Relaxed surfaces of MnIr4 (I4/m)

Miller indices refer to the conventional cell with roughly a = 6.1 Å, c = 3.8 Å. A slab's termination, or an adsorbate's site, needn't be the most stable one. Unless it was free, the lattice is the bulk crystal's, which may come from another functional.

A (121) slab (32 Ir and 8 Mn atoms), relaxed in RPBE:
40
Lattice="7.213 0 0 3.0738 8.9264 0 0 0 21.0187" pbc="T T F"
Mn 5.135 2.396 7.065
Mn 6.672 6.859 7.065
Ir 3.084 0.605 7.245
Ir 0.543 1.491 7.235
Ir 2.553 3.321 7.229
Ir 7.179 4.147 7.236
Ir 4.621 5.068 7.245
Ir 2.08 5.954 7.235
Ir 4.09 7.784 7.229
Ir 8.716 8.61 7.236
Mn 1.531 0.306 9.397
Ir 6.166 1.224 9.396
Ir 3.586 2.096 9.404
Ir 1.031 2.981 9.407
Ir 5.661 3.868 9.418
Mn 3.068 4.77 9.397
Ir 7.703 5.687 9.396
Ir 5.123 6.559 9.404
Ir 2.568 7.445 9.407
Ir 7.197 8.331 9.418
Ir 7.186 0.018 11.612
Ir 4.631 0.903 11.615
Ir 2.051 1.775 11.623
Mn 6.686 2.693 11.622
Ir 4.093 3.594 11.6
Ir 8.723 4.481 11.612
Ir 6.168 5.367 11.615
Ir 3.588 6.238 11.623
Mn 8.223 7.156 11.622
Ir 5.63 8.057 11.6
Ir 7.674 1.508 13.784
Ir 5.133 2.394 13.774
Ir 2.575 3.315 13.782
Ir 7.201 4.142 13.79
Ir 9.211 5.971 13.784
Ir 6.67 6.857 13.774
Ir 4.112 7.778 13.782
Ir 8.738 8.605 13.79
Mn 3.082 0.603 13.954
Mn 4.619 5.066 13.954

A (121) slab with H added as an adsorbate (1 H, 32 Ir and 8 Mn atoms, net moment 0.1 μB), relaxed in RPBE with the first 20 atoms held:
41
Lattice="7.213 0 0 3.0738 8.9264 0 0 0 21.0187" pbc="T T F"
Mn 5.135 2.396 5.815
Mn 6.672 6.859 5.815
Ir 3.084 0.605 5.995
Ir 0.543 1.491 5.985
Ir 2.553 3.321 5.979
Ir 7.179 4.147 5.986
Ir 4.621 5.068 5.995
Ir 2.08 5.954 5.985
Ir 4.09 7.784 5.979
Ir 8.716 8.61 5.986
Mn 1.531 0.306 8.147
Ir 6.166 1.224 8.146
Mn 3.068 4.77 8.147
Ir 7.703 5.687 8.146
Ir 3.586 2.096 8.154
Ir 1.031 2.981 8.157
Ir 5.661 3.868 8.168
Ir 5.123 6.559 8.154
Ir 2.568 7.445 8.157
Ir 7.197 8.331 8.168
Ir 4.091 3.593 10.349
Ir 7.195 0.007 10.359
Ir 4.64 0.894 10.368
Ir 2.051 1.769 10.374
Mn 6.694 2.682 10.376
Ir 8.728 4.488 10.36
Ir 6.167 5.37 10.36
Ir 3.589 6.249 10.37
Mn 8.221 7.155 10.379
Ir 5.627 8.057 10.353
Ir 7.664 1.529 12.525
Ir 5.131 2.397 12.523
Ir 2.575 3.315 12.531
Ir 7.202 4.147 12.535
Ir 9.218 5.969 12.534
Ir 6.699 6.846 12.509
Ir 8.737 8.61 12.538
Ir 4.123 7.758 12.603
Mn 3.09 0.606 12.716
Mn 4.622 5.068 12.705
H 4.306 7.873 14.195

A (121) slab with H added as an adsorbate (1 H, 32 Ir and 8 Mn atoms, net moment 0.1 μB), relaxed in RPBE with the first 20 atoms held:
41
Lattice="7.213 0 0 3.0738 8.9264 0 0 0 21.0187" pbc="T T F"
Mn 5.135 2.396 5.815
Mn 6.672 6.859 5.815
Ir 3.084 0.605 5.995
Ir 0.543 1.491 5.985
Ir 2.553 3.321 5.979
Ir 7.179 4.147 5.986
Ir 4.621 5.068 5.995
Ir 2.08 5.954 5.985
Ir 4.09 7.784 5.979
Ir 8.716 8.61 5.986
Mn 1.531 0.306 8.147
Ir 6.166 1.224 8.146
Mn 3.068 4.77 8.147
Ir 7.703 5.687 8.146
Ir 3.586 2.096 8.154
Ir 1.031 2.981 8.157
Ir 5.661 3.868 8.168
Ir 5.123 6.559 8.154
Ir 2.568 7.445 8.157
Ir 7.197 8.331 8.168
Ir 5.631 8.058 10.349
Ir 7.19 0.017 10.355
Ir 4.632 0.905 10.361
Ir 2.054 1.786 10.375
Mn 6.69 2.695 10.368
Ir 4.09 3.595 10.351
Ir 8.727 4.479 10.373
Ir 6.17 5.367 10.367
Ir 3.585 6.24 10.374
Mn 8.226 7.155 10.362
Ir 7.67 1.505 12.53
Ir 5.146 2.384 12.515
Ir 7.176 4.14 12.539
Ir 6.664 6.865 12.523
Ir 4.119 7.794 12.531
Ir 8.74 8.602 12.529
Ir 2.57 3.287 12.563
Ir 9.193 5.999 12.58
Mn 3.085 0.603 12.69
Mn 4.643 5.071 12.694
H 2.779 4.674 13.649

A (121) slab with Ir20 beyond the crystal's formula (44 Ir and 6 Mn atoms), relaxed in r2SCAN:
50
Lattice="7.1594 0 0 3.0462 8.8606 0 0 0 23.1867" pbc="T T F"
Ir 1.527 0.293 7.24
Ir 6.133 1.166 7.232
Ir 3.566 2.084 7.212
Ir 1.038 2.963 7.224
Ir 5.637 3.821 7.226
Ir 3.05 4.724 7.24
Ir 7.656 5.597 7.232
Ir 5.089 6.514 7.212
Ir 2.561 7.393 7.224
Ir 7.16 8.252 7.226
Mn 7.148 0.006 9.384
Ir 4.598 0.886 9.382
Ir 2.017 1.775 9.384
Ir 6.66 2.663 9.377
Ir 4.089 3.527 9.407
Mn 8.671 4.436 9.384
Ir 6.121 5.316 9.382
Ir 3.54 6.205 9.384
Ir 8.183 7.094 9.377
Ir 5.612 7.957 9.407
Ir 3.083 0.592 11.581
Ir 7.67 1.495 11.599
Mn 5.103 2.369 11.593
Ir 2.536 3.242 11.588
Ir 7.123 4.145 11.605
Ir 4.606 5.023 11.581
Ir 9.193 5.925 11.599
Mn 6.626 6.799 11.593
Ir 4.059 7.673 11.588
Ir 8.646 8.575 11.605
Mn 1.534 0.301 13.802
Ir 6.116 1.21 13.78
Ir 3.545 2.074 13.81
Ir 1.029 2.963 13.803
Ir 5.608 3.852 13.805
Mn 3.057 4.732 13.802
Ir 7.639 5.641 13.78
Ir 5.068 6.504 13.81
Ir 2.552 7.393 13.803
Ir 7.131 8.282 13.805
Ir 7.156 0.014 15.947
Ir 8.679 4.444 15.947
Ir 4.569 0.916 15.961
Ir 2.008 1.775 15.962
Ir 6.639 2.654 15.974
Ir 4.073 3.571 15.955
Ir 6.092 5.347 15.961
Ir 3.531 6.205 15.962
Ir 8.163 7.084 15.974
Ir 5.596 8.001 15.955

A (121) slab with Ir10 beyond the crystal's formula (42 Ir and 8 Mn atoms, net moment 6.8 μB), relaxed in r2SCAN:
50
Lattice="7.1594 0 0 3.0462 8.8606 0 0 0 23.1867" pbc="T T F"
Mn 3.575 2.073 7.024
Ir 1.52 0.283 7.244
Ir 6.164 1.167 7.246
Ir 8.157 2.981 7.235
Ir 5.638 3.823 7.243
Ir 3.044 4.739 7.246
Ir 7.659 5.602 7.231
Ir 5.084 6.5 7.217
Ir 2.562 7.38 7.228
Ir 7.145 8.234 7.242
Mn 7.147 0.006 9.387
Ir 4.579 0.9 9.364
Ir 2.031 1.773 9.373
Ir 6.64 2.648 9.381
Ir 4.086 3.519 9.41
Mn 8.678 4.425 9.375
Ir 6.125 5.325 9.393
Ir 3.551 6.202 9.397
Ir 8.197 7.1 9.393
Ir 5.615 7.974 9.4
Ir 3.078 0.599 11.581
Ir 7.665 1.491 11.607
Mn 5.103 2.369 11.593
Ir 2.541 3.246 11.58
Ir 7.127 4.138 11.605
Ir 4.606 5.031 11.585
Ir 2.038 5.916 11.602
Mn 6.626 6.799 11.593
Ir 4.054 7.682 11.584
Ir 8.645 8.567 11.602
Mn 1.528 0.312 13.811
Ir 6.12 1.219 13.777
Ir 3.566 2.09 13.805
Ir 8.174 2.965 13.814
Ir 5.627 3.837 13.823
Mn 3.059 4.731 13.799
Ir 7.637 5.624 13.787
Ir 5.055 6.498 13.794
Ir 9.701 7.396 13.79
Ir 7.127 8.273 13.794
Ir 4.567 0.914 15.944
Ir 4.042 3.571 15.94
Ir 8.686 4.454 15.943
Ir 6.107 5.364 15.945
Ir 3.048 8.859 15.941
Ir 2.049 1.757 15.952
Ir 3.531 6.218 15.958
Ir 8.168 7.098 15.969
Ir 5.593 7.996 15.956
Mn 6.631 2.665 16.163

A (121) slab (40 Ir and 10 Mn atoms), relaxed in r2SCAN:
50
Lattice="7.1594 0 0 3.0462 8.8606 0 0 0 23.1867" pbc="T T F"
Mn 3.575 2.068 7.035
Mn 5.098 6.499 7.035
Ir 1.544 0.304 7.247
Ir 6.182 1.181 7.242
Ir 8.154 2.986 7.239
Ir 3.067 4.734 7.247
Ir 7.705 5.611 7.242
Ir 9.677 7.416 7.239
Ir 5.607 3.81 7.257
Ir 7.13 8.241 7.257
Mn 7.154 0.001 9.379
Ir 4.583 0.913 9.372
Ir 2.036 1.773 9.386
Ir 6.652 2.659 9.392
Ir 4.09 3.536 9.407
Mn 8.677 4.431 9.379
Ir 6.106 5.343 9.372
Ir 3.559 6.203 9.386
Ir 8.175 7.09 9.392
Ir 5.613 7.966 9.407
Ir 3.077 0.611 11.583
Ir 7.668 1.485 11.609
Mn 5.103 2.369 11.593
Ir 2.538 3.252 11.578
Ir 7.128 4.126 11.604
Ir 4.6 5.042 11.583
Ir 9.191 5.915 11.609
Mn 6.626 6.799 11.593
Ir 4.061 7.683 11.578
Ir 8.651 8.557 11.604
Mn 1.528 0.306 13.807
Ir 6.116 1.202 13.78
Ir 3.553 2.078 13.795
Ir 8.169 2.965 13.801
Ir 5.622 3.825 13.814
Mn 3.051 4.737 13.807
Ir 7.639 5.632 13.78
Ir 5.077 6.508 13.795
Ir 9.693 7.395 13.801
Ir 7.146 8.255 13.814
Ir 7.138 0.003 15.939
Ir 4.599 0.927 15.929
Ir 2.051 1.752 15.948
Ir 4.024 3.557 15.945
Ir 8.661 4.434 15.939
Ir 6.122 5.357 15.929
Ir 3.575 6.182 15.948
Ir 5.547 7.987 15.945
Mn 6.63 2.669 16.152
Mn 8.153 7.099 16.152
